Relaxed crystal structures

SrPtS (Pnma), relaxed in r2SCAN+rVV10:
{"group": "Pnma", "cell": {"a": 7.687, "b": 5.807, "c": 6.227}, "sites": [["Pt", "4c", 0.0305, 0.25, 0.3221], ["Sr", "4c", 0.6921, 0.25, 0.6306], ["S", "4c", 0.3139, 0.25, 0.4297]]}

SrAuN (Pnma), relaxed in r2SCAN+rVV10:
{"group": "Pnma", "cell": {"a": 6.832, "b": 5.344, "c": 6.029}, "sites": [["Au", "4c", 0.0448, 0.25, 0.3069], ["Sr", "4c", 0.6721, 0.25, 0.666], ["N", "4c", 0.323, 0.25, 0.4408]]}

SrMgC (Pnma), relaxed in r2SCAN+rVV10:
{"group": "Pnma", "cell": {"a": 6.803, "b": 3.905, "c": 8.879}, "sites": [["Mg", "4c", 0.123, 0.25, 0.029], ["Sr", "4c", -0.0012, 0.25, 0.6713], ["C", "4c", 0.2783, 0.25, 0.441]]}

SrAuP (Pnma), relaxed in r2SCAN+rVV10:
{"group": "Pnma", "cell": {"a": 7.816, "b": 6.037, "c": 6.458}, "sites": [["Au", "4c", 0.0239, 0.25, 0.3207], ["Sr", "4c", 0.6781, 0.25, 0.6311], ["P", "4c", 0.3082, 0.25, 0.4376]]}
